Relaxed structures: Pa-3 SrN2O6(100) on Pca21 HfO2(100)

2 cells of SrN2O6(100) on 5 of HfO2(100), with [01-1] along [02-1]; the film is strained by +3.6% and +3.2% in the plane and −4.3% along its normal. The learned potential PET-MAD placed the film on the substrate, for up to three pairs of terminations. DFT then relaxed up to 6 Å on each side of the interface, with the rest of the substrate held and the rest of the film rigid, and the same atoms of each slab alone.

The strained slab of Pa-3 SrN2O6(100) alone (40 N, 120 O and 20 Sr atoms), relaxed in r2SCAN+rVV10:
180
Lattice="-10.0294 5.0371 0 -5.0147 -10.0742 0 0 0 32" pbc="T T F"
O -7.116 -8.855 6.835
O -9.624 -1.301 6.835
O -8.23 -5.018 6.851
O -10.738 2.538 6.851
O -5.1 -9.648 7.04
O -9.363 -6.867 7.049
O -7.604 -2.095 7.038
O -11.868 0.688 7.049
N -8.471 -6.092 7.428
N -8.782 -2.005 7.419
N -1.262 0.515 7.419
N -10.978 1.464 7.428
O -7.782 -6.398 8.46
O -9.147 -2.652 8.461
O -1.628 -0.136 8.457
O -10.289 1.156 8.46
O -4.218 -5.487 8.633
O -12.554 -4.104 8.641
O -5.033 -1.584 8.644
O -6.727 2.067 8.636
Sr -6.69 -3.912 8.682
Sr -11.513 -1.331 8.672
Sr -3.992 1.188 8.672
Sr -9.198 3.644 8.681
N -4.541 -6.095 9.677
N -11.93 -4.38 9.688
N -4.407 -1.862 9.689
N -7.053 1.46 9.678
O -3.753 -6.924 10.197
O -5.651 -5.885 10.22
O -12.064 -5.51 10.223
O -11.167 -3.538 10.216
O -4.543 -2.99 10.224
O -3.648 -1.018 10.217
O -6.261 0.634 10.197
O -8.162 1.671 10.222
O -7.52 -8.189 10.715
O -9.425 -7.148 10.741
O -8.28 -4.232 10.739
O -10.029 -0.628 10.716
O -11.938 0.411 10.736
O -10.788 3.324 10.739
O -14.91 -4.775 10.761
O -7.385 -2.256 10.763
N -8.273 -7.314 11.211
N -8.208 -3.079 11.233
N -0.686 -0.56 11.232
N -10.786 0.245 11.208
O -7.879 -6.614 12.163
O -8.949 -2.762 12.181
O -1.427 -0.244 12.179
O -10.386 0.941 12.159
Sr -5.337 -7.631 12.318
Sr -10.35 -5.117 12.313
Sr -2.828 -2.598 12.313
Sr -7.844 -0.076 12.318
O -12.843 -3.57 12.432
O -5.321 -1.052 12.432
O -4.296 -4.978 12.481
O -6.803 2.578 12.481
N -5.003 -4.632 13.445
N -12.408 -2.908 13.405
N -4.886 -0.39 13.405
N -7.511 2.924 13.445
O -5.867 -5.426 13.905
O -11.261 -3.145 13.878
O -3.739 -0.627 13.878
O -8.375 2.13 13.905
O -12.348 -6.022 13.982
O -4.826 -3.504 13.982
O -13.107 -2.001 13.959
O -5.585 0.517 13.959
O -8.588 -4.776 14.323
O -11.095 2.779 14.323
O -4.979 -9.443 14.432
O -6.849 -8.284 14.363
O -9.616 -6.675 14.408
O -2.094 -4.156 14.408
O -7.486 -1.887 14.432
O -9.356 -0.728 14.363
N -6.13 -9.189 14.885
N -8.738 -5.897 14.879
N -8.637 -1.634 14.885
N -11.245 1.658 14.879
O -8.037 -6.255 15.848
O -10.544 1.301 15.848
O -9.067 -2.285 15.861
O -1.545 0.234 15.861
Sr -6.593 -3.857 15.996
Sr -11.605 -1.338 15.993
Sr -4.083 1.181 15.993
Sr -9.1 3.699 15.996
O -4.103 -5.419 16.142
O -12.637 -4.002 16.138
O -5.115 -1.483 16.138
O -6.61 2.137 16.142
N -4.559 -6.065 17.121
N -11.94 -4.342 17.112
N -4.418 -1.823 17.112
N -7.066 1.491 17.121
O -3.824 -6.967 17.629
O -5.716 -5.822 17.569
O -12.103 -5.473 17.648
O -11.066 -3.553 17.569
O -4.581 -2.954 17.648
O -3.544 -1.034 17.569
O -6.332 0.589 17.629
O -8.224 1.733 17.569
O -7.588 -8.223 18.027
O -8.347 -4.205 18.016
O -10.095 -0.667 18.027
O -10.854 3.351 18.016
O -9.448 -7.082 18.096
O -14.83 -4.804 18.087
O -7.308 -2.285 18.087
O -11.955 0.474 18.096
N -8.188 -3.07 18.543
N -0.666 -0.551 18.543
N -8.295 -7.309 18.555
N -10.803 0.246 18.555
O -7.857 -6.665 19.533
O -8.883 -2.736 19.519
O -1.361 -0.218 19.519
O -10.364 0.89 19.533
Sr -5.337 -7.631 19.672
Sr -10.35 -5.117 19.667
Sr -2.828 -2.598 19.667
Sr -7.844 -0.076 19.672
O -4.296 -4.978 19.834
O -12.843 -3.57 19.785
O -5.321 -1.052 19.785
O -6.803 2.578 19.834
N -5.019 -4.632 20.785
N -12.437 -2.903 20.753
N -4.915 -0.384 20.753
N -7.526 2.924 20.785
O -12.452 -5.986 21.247
O -4.93 -3.468 21.247
O -11.289 -3.084 21.215
O -3.767 -0.565 21.215
O -5.838 -5.442 21.28
O -13.188 -2.039 21.274
O -5.666 0.479 21.274
O -8.346 2.114 21.28
O -5.055 -9.373 21.81
O -6.953 -8.347 21.81
O -9.533 -6.69 21.792
O -8.661 -4.711 21.798
O -1.139 -2.192 21.798
O -7.563 -1.818 21.81
O -9.461 -0.791 21.81
O -12.04 0.866 21.792
N -6.16 -9.15 22.35
N -8.802 -5.835 22.341
N -8.668 -1.595 22.35
N -11.309 1.721 22.341
Sr -6.509 -3.762 23.339
Sr -11.726 -1.338 23.333
Sr -4.204 1.181 23.333
Sr -9.016 3.793 23.339
O -8.217 -6.092 23.412
O -8.979 -2.164 23.414
O -1.457 0.354 23.414
O -10.724 1.463 23.412
O -4.06 -5 23.57
O -12.903 -3.808 23.551
O -5.381 -1.289 23.551
O -6.567 2.556 23.57
N -4.41 -5.654 24.608
N -12.281 -4.094 24.63
N -4.759 -1.575 24.63
N -6.918 1.901 24.608
O -5.589 -5.589 24.989
O -11.395 -3.329 25.029
O -3.873 -0.811 25.029
O -8.096 1.967 24.989
O -3.559 -6.344 25.186
O -12.594 -5.134 25.23
O -5.072 -2.615 25.23
O -6.067 1.212 25.186
